Relaxed structures: amorphous SiO2/HfO2 with an oxide layer of 75% Mo and 25% Al

Each slab has the added oxide between SiO2 below and HfO2 above. Learned potentials melted, quenched and relaxed it. DFT then relaxed only its middle, for up to 12 steps.

A slab (Al2Hf24Mo6O117Si24), relaxed in r2SCAN:
173
Lattice="10.5 0 0 0 10.5 0 0 0 30" pbc="T T F"
O 6.755 5.609 5.2
O 3.919 6.022 5.19
O 9.316 6.219 5.207
O 10.026 8.776 5.206
O 8.464 3.611 5.374
O 1.366 6.71 5.373
O 8.96 0.891 5.589
Si 8.218 5.173 5.774
Si 10.4 7.28 5.774
O 2.693 2.35 5.887
O 5.055 3.831 5.941
Si 5.292 5.45 5.874
O 0.951 0.298 6.054
Si 9.948 10.167 6.057
Si 2.692 6.386 6.224
Si 8.991 2.382 6.293
O 4.995 1.237 6.581
Si 4.161 2.634 6.559
O 0.071 2.704 6.566
Si 1.38 1.749 6.652
O 3.12 7.67 7.118
O 5.401 6.365 7.24
O 5.299 9.043 7.193
O 2.547 5.173 7.318
O 8.339 5.241 7.392
O 10.437 7.407 7.405
O 8.08 2.36 7.647
O 9.418 9.768 7.555
Si 5.199 0.071 7.708
Si 4.609 7.704 7.776
O 3.86 3.095 8.081
O 1.715 1.569 8.216
O 6.625 0.3 8.415
Si 9.597 8.398 8.405
Si 3.162 4.442 8.645
O 3.906 0.121 8.686
O 8.208 7.57 8.674
Si 8.342 5.941 8.833
Si 7.49 1.548 8.918
Si 2.59 0.744 9.275
O 4.833 7.893 9.346
O 3.963 5.575 9.543
O 7.048 5.388 9.646
O 9.636 5.586 9.746
O 10.275 8.633 9.823
O 8.729 1.082 9.879
O 6.427 2.346 9.86
O 2.048 4.095 9.855
O 1.944 9.978 10.026
O 3.116 1.79 10.343
Si 4.317 6.888 10.501
Si 6.708 5.306 11.237
O 3.252 7.908 11.262
Si 9.652 5.633 11.381
Si 10.119 8.63 11.438
Si 2.403 9.298 11.45
Si 8.705 0.791 11.47
Si 6.161 2.358 11.479
Si 1.886 4.173 11.492
O 5.548 6.444 11.486
O 6.108 3.926 11.774
O 0.326 4.6 11.84
O 8.975 9.735 11.799
Si 3.276 1.595 11.92
O 9.829 7.135 11.917
O 8.174 5.298 11.961
O 7.317 1.361 12.071
O 4.829 1.847 12.218
O 2.877 5.278 12.175
O 0.998 8.99 12.164
O 3.015 0.043 12.32
O 9.858 1.675 12.266
O 2.229 2.789 12.375
Mo 9.618 2.29 14.011
Mo 3.571 5.602 13.972
O 8.15 3.078 14.156
O 5.136 4.997 14.157
O 3.642 7.258 14.276
O 6.757 8.094 14.704
O 0.305 3.385 14.786
O 0.457 7.894 14.946
O 4.637 0.075 14.95
O 9.614 0.83 15.019
O 2.519 4.794 15.232
O 2.838 2.02 15.769
Al 1.772 3.379 15.873
Mo 4.186 0.917 16.327
O 9.318 6.205 16.442
Mo 7.059 8.113 16.351
O 8.796 8.92 16.518
Mo 0.107 7.652 16.568
O 5.583 2.021 16.825
Hf 9.46 0.334 17.032
O 8.604 2.451 16.998
O 6.443 6.558 16.998
O 1.428 6.61 17.123
O 0.609 9.539 17.137
O 6.156 9.473 17.064
Hf 9.413 4.341 17.189
O 0.8 3.301 17.333
O 3.399 10.302 17.483
Hf 6.971 2.401 18.326
O 7.983 0.504 18.424
O 7.692 4.444 18.42
O 0.011 0.974 18.664
O 10.282 7.664 18.749
O 4.955 4.641 18.928
O 10.235 4.832 18.912
O 7.69 7.951 18.881
Hf 1.69 10.121 18.944
O 5.214 7.948 19.035
O 2.462 1.587 19.092
Al 1.343 2.987 19.14
O 2.354 4.492 19.135
Hf 6.502 6.242 19.099
O 5.62 1.051 19.169
O 2.321 8.135 19.164
Hf 6.527 9.63 19.243
Hf 1.381 6.346 19.276
O 8.142 2.566 20.152
Hf 9.342 0.869 20.363
Hf 4.074 1.327 20.431
Mo 3.97 4.554 20.43
Hf 9.19 7.905 20.352
Hf 9.083 4.362 20.465
O 8.074 6.115 20.5
Hf 3.904 8.159 20.47
O 3.037 10.052 20.497
O 0.214 2.847 20.649
O 8.152 9.753 20.611
O 2.985 6.224 20.697
O 0.279 9.843 20.693
O 5.41 3.044 20.851
O 5.427 6.137 20.878
O 0.174 6.359 20.917
O 5.438 9.699 20.926
O 3.026 3.077 20.951
O 4.308 1.072 22.498
O 9.558 1.077 22.496
O 4.312 4.572 22.498
O 9.561 4.578 22.497
O 4.314 8.078 22.501
O 9.565 8.07 22.499
O 1.583 1.071 22.692
O 6.832 1.073 22.695
O 1.587 4.572 22.694
O 6.837 4.573 22.692
O 1.592 8.071 22.692
O 6.839 8.07 22.694
Hf 0.469 2.822 22.979
Hf 5.718 2.823 22.982
Hf 0.471 6.323 22.982
Hf 5.722 6.322 22.983
Hf 0.471 9.82 22.979
Hf 5.72 9.821 22.983
Hf 3.054 1.071 24.081
Hf 8.303 1.072 24.08
Hf 3.054 4.57 24.082
Hf 8.306 4.572 24.082
Hf 3.057 8.071 24.083
Hf 8.308 8.071 24.082
O 9.596 2.825 24.448
O 9.598 9.824 24.447
O 1.905 2.82 24.508
O 4.346 2.821 24.451
O 7.155 2.824 24.509
O 1.908 6.322 24.512
O 4.349 6.319 24.451
O 7.159 6.322 24.511
O 9.6 6.322 24.454
O 1.907 9.82 24.508
O 4.349 9.823 24.456
O 7.158 9.821 24.509

A slab (Al2Hf24Mo6O117Si24), relaxed in r2SCAN:
173
Lattice="10.5 0 0 0 10.5 0 0 0 30" pbc="T T F"
O 10.09 9.16 5.085
O 9.346 1.275 5.169
O 10.116 6.56 5.154
O 9.196 4.045 5.3
O 2.081 8.043 5.394
Si 0.441 7.893 5.666
O 7.469 5.895 5.835
Si 9.087 5.543 5.945
Si 9.2 10.285 5.86
O 4.703 9.292 5.984
O 7.614 9.796 5.957
Si 9.341 2.633 6.089
O 4.55 5.86 6.141
O 5.853 1.203 6.151
Si 3.198 8.731 6.466
Si 6.062 10.117 6.496
O 5.995 3.833 6.612
Si 6.083 5.442 6.608
O 0.166 2.857 6.992
Si 6.465 2.39 7.094
O 8.076 2.392 7.069
O 2.293 9.936 7.06
Si 3.392 6.002 7.342
O 0.282 7.858 7.307
O 10.027 10.475 7.266
O 1.754 5.787 7.409
O 9.614 5.577 7.522
O 3.493 7.612 7.619
Si 1.002 10.329 7.96
O 6.267 6.156 8.051
Si 0.398 6.431 8.118
O 6.15 9.936 8.112
O 3.85 4.76 8.312
O 1.461 1.271 8.541
Si 0.568 2.601 8.534
O 6.029 2.026 8.611
O 1.448 3.788 9.153
Si 6.177 0.553 9.308
O 9.68 2.356 9.32
O 0.839 9.429 9.27
Si 2.96 4.187 9.573
Si 6.826 6.325 9.576
O 0.23 6.536 9.711
O 8.207 7.212 9.783
O 7.641 0.605 10.071
O 4.849 0.184 10.177
O 7.074 4.841 10.247
O 3.653 2.9 10.265
O 5.631 7.126 10.352
Si 8.953 1.524 10.5
O 2.849 5.361 10.677
Si 9.589 7.192 10.698
Si 0.668 9.807 10.824
O 10.167 0.586 11.107
O 10.276 8.532 11.327
O 2.245 9.995 11.322
Si 3.872 10.305 11.444
O 8.399 2.727 11.455
Si 7.191 3.812 11.525
O 5.861 2.911 11.672
Si 4.268 2.699 11.761
Si 5.31 7.505 11.901
O 9.174 6.366 12.032
O 4.629 8.988 12.066
O 3.951 1.196 12.319
Si 3.102 5.367 12.283
O 4.29 6.441 12.547
O 3.622 3.856 12.704
O 6.743 7.356 12.673
O 7.335 4.745 12.85
Si 7.894 6.256 13.023
O 1.783 5.716 13.103
O 9.541 1.857 14.553
O 8.387 6.494 14.563
O 1.323 8.592 14.554
Al 1.533 5.635 14.805
O 0.697 4.088 14.947
O 3.968 9.295 15.146
O 6.711 8.537 15.167
O 3.11 6.476 15.282
Mo 0.103 2.559 15.637
O 7.231 3.355 15.59
Mo 2.521 8.131 15.639
O 6.673 0.696 15.713
O 1.62 1.442 15.68
Mo 5.645 9.667 15.868
O 0.848 6.502 16.173
Mo 7.964 6.844 16.357
O 4.466 1.197 16.58
Mo 6.362 2.399 16.657
O 6.383 6.423 16.729
O 9.695 2.864 17.131
Mo 2.793 1.673 17.171
O 8.598 8.293 17.197
O 5.178 3.583 17.287
O 8.961 5.603 17.263
O 2.151 8.612 17.305
O 2.116 3.318 17.427
O 5.508 9.091 17.48
Al 0.121 6.112 17.678
O 1.988 0.528 18.13
O 7.249 2.245 18.226
O 0.145 7.368 18.919
O 0.357 4.868 18.983
O 3.681 2.201 19.068
Hf 9.044 3.462 19.178
O 3.782 7.5 19.225
O 7.209 4.553 19.306
O 7.173 7.406 19.26
O 0.124 9.859 19.347
O 7.248 9.951 19.279
O 0.282 2.372 19.421
Hf 5.381 3.596 19.415
O 3.694 4.739 19.358
Hf 8.905 8.671 19.423
Hf 2.057 8.797 19.401
O 3.824 9.939 19.389
Hf 2.004 3.462 19.607
Hf 5.489 8.627 19.612
O 8.706 2.021 20.536
O 5.601 1.986 20.647
Hf 0.232 0.819 20.727
Hf 7.237 6.04 20.734
Hf 0.211 6.136 20.741
Hf 7.225 0.723 20.792
Hf 3.763 0.861 20.751
Hf 3.708 6.182 20.761
O 1.897 7.316 20.858
O 9.02 7.281 20.942
O 2.079 2.011 21.045
O 9.107 4.697 21.034
O 5.485 7.215 21.092
O 5.469 4.714 21.187
O 1.884 4.768 21.205
O 1.969 10.02 21.153
O 8.961 10.001 21.227
O 5.507 9.959 21.256
O 0.227 0.625 22.869
O 3.738 0.62 22.873
O 7.238 0.625 22.871
O 0.222 5.873 22.866
O 3.738 5.87 22.868
O 7.226 5.875 22.869
O 0.227 3.349 23.06
O 3.73 3.344 23.057
O 7.228 3.348 23.062
O 0.233 8.6 23.055
O 3.735 8.597 23.061
O 7.234 8.598 23.066
Hf 1.979 4.463 23.347
Hf 8.976 4.467 23.35
Hf 5.479 4.467 23.352
Hf 1.984 9.716 23.352
Hf 5.486 9.715 23.355
Hf 8.983 9.72 23.353
Hf 0.23 7.133 24.446
Hf 3.732 7.129 24.449
Hf 0.228 1.882 24.451
Hf 3.731 1.882 24.452
Hf 7.23 1.882 24.452
Hf 7.232 7.13 24.453
O 1.98 0.591 24.82
O 5.487 0.592 24.824
O 8.983 0.591 24.826
O 1.98 5.84 24.811
O 5.481 5.84 24.825
O 8.977 5.841 24.822
O 1.979 3.031 24.877
O 5.476 3.033 24.881
O 8.978 3.034 24.879
O 1.98 8.28 24.878
O 5.481 8.282 24.883
O 8.986 8.283 24.879

A slab (Al2Hf24Mo6O117Si24), relaxed in r2SCAN:
173
Lattice="10.5 0 0 0 10.5 0 0 0 30" pbc="T T F"
O 8.869 8.301 5.284
O 10.175 5.834 5.405
O 0.759 0.532 5.541
O 6.502 7.397 5.531
O 6.655 10.052 5.534
O 0.396 3.266 5.587
O 6.299 2.237 5.67
O 8.28 4 5.685
O 0.887 8.255 5.846
Si 7.415 8.677 5.928
Si 10.03 7.358 5.972
Si 9.808 4.388 6.08
O 5.803 4.938 6.083
Si 6.811 3.659 6.277
Si 0.844 1.93 6.392
Si 6.358 0.833 6.515
Si 0.954 9.727 6.527
Si 6.037 6.415 6.726
O 2.39 1.992 6.955
O 4.859 0.7 7.231
O 2.43 9.941 7.195
O 7.738 0.859 7.414
O 4.779 7.23 7.368
O 9.678 7.114 7.535
O 10.159 9.803 7.549
O 10.222 1.77 7.592
O 7.6 8.695 7.571
Si 3.263 0.778 7.666
O 9.866 4.404 7.694
O 6.827 3.411 7.874
O 7.197 6.24 7.885
Si 9.21 0.554 8.061
Si 8.287 7.394 8.303
O 2.878 5.903 8.436
O 4.265 3.652 8.692
Si 3.914 7.117 8.711
O 1.607 3.712 8.927
Si 0.076 4.188 9.11
O 3.023 8.416 9.088
Si 5.839 3.391 9.169
Si 2.978 4.478 9.214
O 3.184 0.948 9.254
O 9.006 0.254 9.632
O 5.915 1.881 9.755
O 0.062 5.603 9.899
O 8.542 7.38 9.881
O 9.864 3.092 10.044
O 0.472 8.214 10.049
O 4.685 6.774 10.13
O 6.353 4.354 10.395
Si 2.03 8.48 10.371
Si 10.012 6.991 10.462
Si 3.03 0.719 10.837
O 3.156 4.798 10.802
O 2.15 9.898 11.093
Si 8.638 0.213 11.191
Si 5.864 1.339 11.284
Si 3.669 6.243 11.333
O 7.04 0.244 11.447
O 2.434 7.292 11.374
O 4.483 0.557 11.534
O 2.267 1.943 11.502
Si 9.707 2.957 11.656
O 9.406 1.394 11.952
O 8.441 3.86 12.02
Si 6.835 4.021 11.955
O 8.977 9.319 11.988
O 9.847 6.76 12.072
O 6.111 2.591 12.268
O 0.493 3.419 12.505
O 4.202 6.23 12.839
Si 1.902 2.664 12.908
O 6.541 5.115 13.064
O 3.106 3.662 13.322
O 1.634 5.744 13.387
O 6.499 7.964 13.503
Mo 8.076 8.865 13.58
Al 5.688 6.426 13.74
Mo 0.111 6.505 13.729
O 1.703 1.72 14.181
O 1.211 8.111 14.348
O 9.759 5.312 14.531
O 9.203 7.868 14.471
O 7.902 10.245 14.488
Hf 3.158 5.035 14.692
O 6.118 1.533 14.964
O 4.777 6.199 15.297
O 1.674 5.949 15.872
Mo 1.433 8.671 16.042
O 1.294 10.392 15.968
Hf 2.1 1.839 16.155
O 3.053 3.675 16.159
O 0.415 3.178 16.342
O 3.905 0.947 16.354
Mo 5.67 1.343 16.573
O 3.134 8.278 16.678
Al 4.707 7.232 16.781
O 10.492 8.212 16.872
Mo 0.814 4.758 17.022
O 6.267 7.887 16.952
O 6.569 0.02 17.225
O 6.607 2.947 17.174
O 9.861 5.498 17.357
O 1.999 1.791 18.25
O 4.202 6.72 18.377
O 1.663 4.462 18.621
Hf 6.861 8.658 18.642
O 8.021 4.579 18.675
O 8.486 7.33 18.746
O 1.411 9.653 18.722
O 8.614 9.854 18.72
O 4.93 1.829 18.766
O 5 4.353 18.834
O 1.335 7.103 18.764
Mo 6.681 3.498 18.914
O 4.806 9.354 18.898
Hf 3.286 3.088 19.141
Hf 3.011 8.332 19.114
Hf 10.175 8.418 19.082
O 7.274 2.14 19.895
O 10.211 1.731 19.992
Hf 1.378 0.692 20.093
O 6.448 7.152 20.113
Hf 4.799 0.374 20.216
Hf 4.843 5.953 20.233
Hf 8.633 0.614 20.269
Hf 1.29 5.789 20.313
Hf 8.43 5.945 20.258
O 3.105 1.783 20.587
O 10.137 7.115 20.62
O 6.667 10.039 20.606
O 3.108 4.504 20.679
O 6.599 4.605 20.72
O 10.089 4.656 20.687
O 3.132 7.067 20.654
O 3.089 9.771 20.691
O 10.217 9.771 20.727
O 1.375 0.483 22.358
O 4.879 0.479 22.357
O 8.384 0.482 22.362
O 1.379 5.734 22.37
O 4.881 5.729 22.367
O 8.387 5.731 22.366
O 1.382 3.207 22.566
O 4.879 3.203 22.556
O 8.384 3.205 22.561
O 1.383 8.454 22.558
O 4.884 8.452 22.552
O 8.387 8.454 22.555
Hf 6.631 4.32 22.847
Hf 3.134 9.569 22.838
Hf 6.635 9.569 22.841
Hf 10.134 9.573 22.844
Hf 3.132 4.321 22.853
Hf 10.133 4.323 22.854
Hf 1.381 1.731 23.948
Hf 4.88 1.731 23.943
Hf 8.382 1.734 23.948
Hf 4.885 6.985 23.948
Hf 8.386 6.986 23.948
Hf 1.384 6.987 23.953
O 3.129 0.438 24.309
O 6.631 0.438 24.314
O 10.131 0.441 24.319
O 3.134 5.692 24.324
O 6.636 5.69 24.319
O 10.133 5.693 24.328
O 3.133 2.88 24.381
O 6.628 2.88 24.371
O 10.131 2.882 24.38
O 3.137 8.135 24.371
O 6.635 8.132 24.369
O 10.135 8.137 24.376

A slab (Al2Hf24Mo6O117Si24), relaxed in r2SCAN:
173
Lattice="10.5 0 0 0 10.5 0 0 0 30" pbc="T T F"
O 4.819 0.511 5.156
O 2.461 5.691 5.319
O 5.513 8.206 5.308
O 1.726 8.403 5.423
O 7.354 10.024 5.423
O 10.147 10.12 5.396
O 2.208 0.648 5.484
O 3.628 3.132 5.51
O 5.112 5.533 5.496
O 7.657 6.452 5.461
O 10.402 6.494 5.69
Si 3.611 1.467 5.832
Si 5.764 9.775 5.751
Si 3.704 4.766 5.922
Si 6.106 6.777 5.899
Si 1.202 9.896 5.902
Si 1.471 6.856 5.957
Si 8.765 9.824 6.24
Si 8.962 6.721 6.431
O 8.879 8.307 6.836
O 8.666 0.412 7.43
O 3.866 1.414 7.433
O 5.441 9.821 7.358
O 3.632 4.993 7.543
O 6.324 6.992 7.505
O 1.096 9.805 7.507
O 8.414 3.063 7.578
O 1.766 6.825 7.566
O 8.94 5.704 7.711
Si 5.03 0.634 8.249
Si 7.987 1.631 8.227
O 6.371 1.542 8.3
Si 3.048 6.274 8.387
Si 8.961 4.293 8.508
O 4.09 7.516 8.586
O 1.282 1.486 8.798
O 0.04 3.918 8.868
Si 5.679 7.42 8.933
Si 1.085 10.38 9.014
O 7.783 4.37 9.645
Si 0.926 2.787 9.718
O 4.648 0.339 9.773
O 8.378 1.549 9.786
O 2.744 5.675 9.815
O 6.148 8.742 9.759
O 2.151 9.53 9.918
O 10.229 10.233 9.907
O 6.029 6.264 9.995
O 4.924 3.987 10.175
O 2.345 3.248 10.313
Si 6.382 4.745 10.396
Si 3.404 4.423 10.607
Si 9.526 0.951 10.733
Si 5.389 9.778 10.764
O 0.065 2.181 10.964
Si 2.571 8.976 11.381
O 4.167 9.096 11.579
O 2.146 7.463 11.729
O 6.403 10.458 11.8
O 6.693 4.544 11.951
O 8.957 0.433 12.134
O 3.333 4.972 12.124
O 1.793 9.922 12.531
Si 2.564 6.252 12.785
Si 7.545 0.234 12.934
O 8.838 5.694 13.037
Si 7.337 5.23 13.254
O 1.232 5.801 13.523
O 10.234 8.102 13.598
O 6.37 6.467 13.673
O 3.674 6.941 13.742
O 7.208 1.529 13.841
O 7.756 9.469 13.913
Al 10.148 6.287 13.973
Mo 0.811 9.406 14.017
O 7.311 4.078 14.424
Si 5.087 7.013 14.496
O 10.421 0.162 14.811
O 5.367 8.505 15.002
O 1.864 8.764 15.262
Mo 7.329 2.596 15.5
O 5.393 2.185 15.749
O 9.714 6.311 15.661
Hf 7.131 9.157 15.74
O 9.063 2.239 15.823
O 4.976 5.963 15.761
O 2.611 2.699 16.149
O 2.38 5.336 16.252
O 3.558 0.174 16.439
O 7.36 0.492 16.379
Hf 9.453 0.466 16.841
Mo 3.935 1.907 16.806
O 8.943 8.839 16.785
O 7.134 3.621 16.953
Mo 3.762 5.655 17.12
O 6.478 7.746 17.209
Hf 2.464 9.158 17.256
O 0.867 0.041 17.446
Hf 9.664 6.87 17.442
O 3.686 7.509 17.5
O 4.622 4.082 17.62
O 0.944 7.719 17.837
O 0.221 4.888 17.91
O 3.793 1.847 18.628
O 4.621 9.548 18.608
O 9.361 1.223 18.674
O 8.122 5.818 18.704
Hf 6.44 4.324 18.834
Mo 5.699 8.13 18.756
O 2.61 5.514 18.962
O 5.291 6.191 18.994
O 1.357 2.65 19.104
O 7.022 2.549 19.249
O 7.1 9.062 19.319
O 2.204 9.43 19.295
Mo 0.999 4.362 19.375
Hf 0.743 0.532 19.538
Al 1.088 7.882 19.68
O 10.281 9.107 19.828
O 0.104 6.407 19.955
O 10.006 3.985 20.428
O 4.835 4.117 20.398
Hf 8.519 2.307 20.509
Hf 3.773 2.371 20.611
Hf 3.789 5.917 20.598
Hf 8.802 5.874 20.644
O 4.839 7.887 20.614
Hf 3.746 9.639 20.665
Hf 8.566 9.589 20.71
O 4.804 0.762 20.906
O 2.248 0.805 21.012
O 9.961 0.826 21.01
O 7.55 4.297 21.023
O 2.281 7.596 21.022
O 2.279 4.299 21.063
O 7.458 0.704 21.162
O 7.957 7.654 21.158
O 3.462 2.462 22.733
O 3.458 5.96 22.732
O 3.464 9.475 22.734
O 8.715 2.462 22.751
O 8.71 5.965 22.75
O 8.719 9.472 22.751
O 0.933 2.462 22.937
O 6.189 2.464 22.943
O 0.93 5.961 22.933
O 6.185 5.966 22.937
O 0.936 9.463 22.939
O 6.19 9.467 22.942
Hf 2.05 0.714 23.219
Hf 7.304 0.715 23.236
Hf 2.046 4.212 23.216
Hf 7.3 4.214 23.233
Hf 2.045 7.712 23.215
Hf 7.3 7.715 23.234
Hf 4.71 2.463 24.324
Hf 9.967 2.459 24.334
Hf 4.708 5.963 24.321
Hf 9.964 5.96 24.333
Hf 4.712 9.467 24.322
Hf 9.969 9.462 24.334
O 3.419 0.718 24.694
O 8.673 0.714 24.712
O 3.415 4.215 24.69
O 8.669 4.213 24.707
O 0.612 7.708 24.749
O 3.416 7.716 24.684
O 8.67 7.714 24.707
O 0.616 0.711 24.754
O 5.859 0.714 24.756
O 0.612 4.211 24.751
O 5.855 4.216 24.751
O 5.855 7.714 24.752

A slab (Al2Hf24Mo6O117Si24), relaxed in r2SCAN:
173
Lattice="10.5 0 0 0 10.5 0 0 0 30" pbc="T T F"
O 3.032 5.545 5.129
O 3.666 2.724 5.205
O 1.016 7.548 5.163
O 8.821 7.913 5.43
O 10.329 9.98 5.354
O 4.324 0.111 5.59
O 6.169 8.656 5.554
O 1.853 0.997 5.737
O 9.912 2.078 5.85
O 6.963 6.157 5.793
Si 2.386 6.914 5.811
O 3.54 8.05 5.791
Si 10.304 8.427 5.832
Si 3.625 4.202 5.895
Si 3.38 1.358 6.057
Si 7.364 7.682 6.097
Si 4.714 9.126 6.135
Si 0.332 0.782 6.172
O 7.902 3.769 6.282
O 5.187 4.408 6.262
O 10.488 4.592 6.574
Si 6.7 4.818 6.639
Si 9.413 3.357 6.717
O 2.556 3.998 7.118
O 1.871 6.428 7.294
Si 1.29 4.928 7.53
O 10.494 8.426 7.462
O 3.558 1.579 7.664
O 7.48 7.823 7.697
O 4.841 9.188 7.736
O 0.295 0.471 7.776
O 9.469 2.91 8.278
O 6.757 5.049 8.251
Si 10.331 9.633 8.551
O 4.723 3.605 8.878
O 1.03 4.514 9.041
O 8.787 9.672 9.009
Si 3.993 2.128 9.107
Si 7.669 8.506 9.14
Si 4.958 9.763 9.279
O 4.967 0.891 9.535
Si 10.153 3.768 9.475
Si 5.9 4.539 9.5
O 9.274 5.06 9.835
O 6.403 9.248 9.751
O 0.668 9.357 9.894
O 2.757 2.255 10.182
O 5.256 5.854 10.187
O 8.053 7.339 10.181
O 3.877 9.114 10.29
O 0.086 2.71 10.601
O 6.848 3.847 10.641
Si 9.072 6.299 10.852
O 10.378 7.161 11.246
Si 1.547 2.429 11.26
Si 0.512 8.647 11.342
Si 5.026 6.106 11.761
O 1.989 8.481 11.91
Si 7.298 4.395 12.133
O 8.459 5.535 12.13
O 3.553 5.561 12.123
O 5.225 7.674 12.077
O 1.325 1.12 12.186
O 1.793 3.693 12.24
Mo 3.767 8.865 12.228
O 10.227 9.579 12.428
O 4.213 10.422 12.646
O 6.002 5.207 12.673
O 7.703 3.193 13.094
Si 2.948 4.418 13.076
Si 0.227 0.441 13.168
O 9.432 1.345 13.508
O 3.916 3.234 13.63
O 3.439 8.159 13.921
O 5.99 1.672 14.37
O 2.418 5.27 14.361
Mo 7.873 1.865 14.504
O 1.025 0.19 14.6
Si 4.879 2.769 14.849
O 10.403 4.511 14.817
O 7.147 6.594 14.993
O 5.77 4.115 15.181
Al 3.281 7.579 15.511
O 8.028 0.432 15.55
Mo 1.181 5.035 15.759
O 8.086 2.933 15.855
Mo 6.115 5.704 15.971
O 4.446 6.371 16.007
O 4.152 2.3 16.189
O 10.259 1.709 16.3
O 1.804 6.907 16.262
O 4.108 9.058 16.318
O 0.334 8.98 16.399
Mo 0.689 0.242 16.457
O 1.943 3.672 16.571
O 0.03 5.516 17.292
O 2.156 0.634 17.483
Hf 8.408 1.455 17.532
O 6.969 5.201 17.466
O 6.231 7.644 17.484
Mo 5.29 9.148 17.64
Hf 0.344 7.516 17.847
O 6.863 10.156 17.838
Hf 3.201 2.641 17.93
O 9.898 0.053 18.026
O 8.982 7.735 18.377
O 9.336 2.907 18.534
O 4.653 0.319 18.623
O 6.934 2.289 18.674
O 4.437 3.824 18.782
Hf 7.529 6.516 18.893
O 4.275 8.491 19.034
O 1.565 3.368 19.101
Hf 10.414 4.498 19.085
O 1.464 8.704 19.076
Hf 2.795 10.291 19.467
O 8.504 5.008 19.706
O 0.496 6.388 19.717
Hf 6.465 0.436 19.845
Al 9.997 10.374 19.839
O 1.014 0.764 20.047
O 8.483 0.795 19.972
O 3.318 1.744 20.058
O 6.186 6.865 20.209
Hf 7.965 3.078 20.325
Hf 4.753 3.345 20.676
O 3.032 6.85 20.908
O 6.207 1.924 21.041
Hf 1.49 2.512 20.974
O 10.137 3.472 21.011
Hf 1.296 7.732 20.968
Hf 4.726 7.796 21.024
O 6.45 4.319 21.124
O 10.196 9.189 21.117
O 6.124 9.473 21.1
O 2.975 9.402 21.217
O 2.936 3.948 21.319
O 1.228 0.661 22.829
O 4.735 0.663 22.824
O 8.238 0.657 22.833
O 1.225 5.908 22.83
O 4.734 5.908 22.826
O 8.23 5.907 22.829
O 1.229 3.384 23.018
O 4.732 3.386 23.019
O 8.229 3.379 23.019
O 1.233 8.636 23.021
O 4.737 8.638 23.009
O 8.239 8.633 23.021
Hf 2.979 4.504 23.311
Hf 6.483 4.504 23.313
Hf 9.978 4.503 23.311
Hf 2.986 9.755 23.307
Hf 6.489 9.756 23.308
Hf 9.986 9.756 23.319
Hf 1.231 1.919 24.41
Hf 4.733 1.921 24.408
Hf 8.231 1.919 24.414
Hf 1.23 7.17 24.41
Hf 4.733 7.173 24.403
Hf 8.232 7.168 24.411
O 2.987 0.631 24.775
O 6.483 0.632 24.777
O 9.986 0.63 24.79
O 2.98 3.072 24.838
O 6.481 3.073 24.843
O 9.979 3.071 24.839
O 2.981 5.883 24.776
O 6.483 5.882 24.782
O 9.98 5.879 24.782
O 2.986 8.322 24.832
O 6.481 8.323 24.833
O 9.983 8.321 24.846
